Relaxed structures: R-3c Al2O3(0001) on P-3m1 SrMg2Sb2(0001)

1 cell of Al2O3(0001) on 1 of SrMg2Sb2(0001), with [2-1-10] along [11-20]; the film is strained by −0.8% and −0.8% in the plane and +0.4% along its normal. The learned potential PET-MAD placed the film on the substrate, for up to three pairs of terminations. DFT then relaxed up to 6 Å on each side of the interface, with the rest of the substrate held and the rest of the film rigid, and the same atoms of each slab alone.

The interface (16 Al, 6 Mg, 24 O, 6 Sb and 3 Sr atoms), relaxed in r2SCAN+rVV10:
55
Lattice="4.7136 0 0 -2.3568 4.0821 0 0 0 51.84" pbc="T T F"
Mg 2.353 1.365 6.611
Sb -0.002 2.724 7.166
Sr 0.002 0.002 9.273
Sb 2.357 1.361 11.263
Mg 0 2.721 12.16
Mg 2.357 1.361 14.164
Sb 0 2.721 15.06
Sr 0 0 17.074
Sb 2.357 1.361 19.088
Mg 0 2.721 19.984
Mg 2.357 1.361 21.988
Sb 0 2.721 22.884
Sr -2.357 4.081 24.883
Sb 2.355 1.36 26.77
Mg 0.003 2.722 28.187
Al 2.36 1.362 29.324
O 0.693 1.436 29.869
O -1.456 2.77 29.867
O 0.774 3.963 29.869
Al 0.004 0.002 30.754
Al 0.003 2.723 31.12
O 1.46 0.001 32.037
O -0.724 1.263 32.037
O 1.632 2.823 32.037
Al 2.36 1.362 32.898
Al 0.004 0.001 33.368
O 3.083 0.109 34.214
O 0.913 1.362 34.214
O 3.084 2.615 34.214
Al 0.004 2.723 35.062
Al 2.36 1.362 35.535
O -0.721 1.47 36.384
O 1.45 2.723 36.383
O -0.72 3.976 36.383
Al 0.004 0.001 37.23
Al 0.003 2.723 37.704
O 3.27 0.002 38.551
O 0.728 1.255 38.551
O -1.63 2.83 38.551
Al 2.361 1.362 39.399
Al 0.004 0.001 39.872
O 1.636 0.109 40.721
O 3.807 1.362 40.719
O 1.637 2.616 40.72
Al 0.004 2.723 41.572
Al 2.361 1.362 42.023
O 0.739 1.45 42.903
O -1.465 2.723 42.902
O 0.739 3.994 42.903
Al 0.003 0.001 43.906
Al 0.003 2.722 44.164
O -0.683 1.321 45.06
O 1.559 2.829 45.06
O -0.867 4.016 45.061
Al 2.359 1.362 45.268

The strained slab of R-3c Al2O3(0001) alone (16 Al and 24 O atoms), relaxed in r2SCAN+rVV10:
40
Lattice="4.7136 0 0 -2.3568 4.0821 0 0 0 28.8" pbc="T T F"
Al 2.36 1.362 6.627
O 0.687 1.401 6.803
O -1.484 2.791 6.803
O 0.805 3.976 6.803
Al 0.003 0.001 7.696
Al 0.003 2.722 7.955
O 1.471 0.001 8.962
O -0.731 1.272 8.962
O 1.626 2.812 8.962
Al 2.36 1.362 9.844
Al 0.003 0.001 10.292
O 3.083 0.109 11.147
O 0.913 1.362 11.147
O 3.084 2.615 11.148
Al 0.003 2.723 11.996
Al 2.36 1.362 12.468
O -0.721 1.469 13.317
O 1.45 2.723 13.316
O -0.72 3.976 13.317
Al 0.003 0.001 14.164
Al 0.003 2.723 14.637
O 3.269 0.002 15.484
O 0.727 1.254 15.485
O -1.63 2.83 15.484
Al 2.36 1.362 16.333
Al 0.003 0.001 16.805
O 1.636 0.109 17.654
O 3.807 1.362 17.653
O 1.637 2.616 17.654
Al 0.003 2.722 18.506
Al 2.36 1.361 18.957
O 0.738 1.45 19.837
O -1.465 2.723 19.835
O 0.738 3.994 19.836
Al 0.003 0.001 20.839
Al 0.003 2.722 21.098
O -0.684 1.321 21.993
O 1.559 2.829 21.993
O -0.867 4.016 21.994
Al 2.359 1.362 22.202
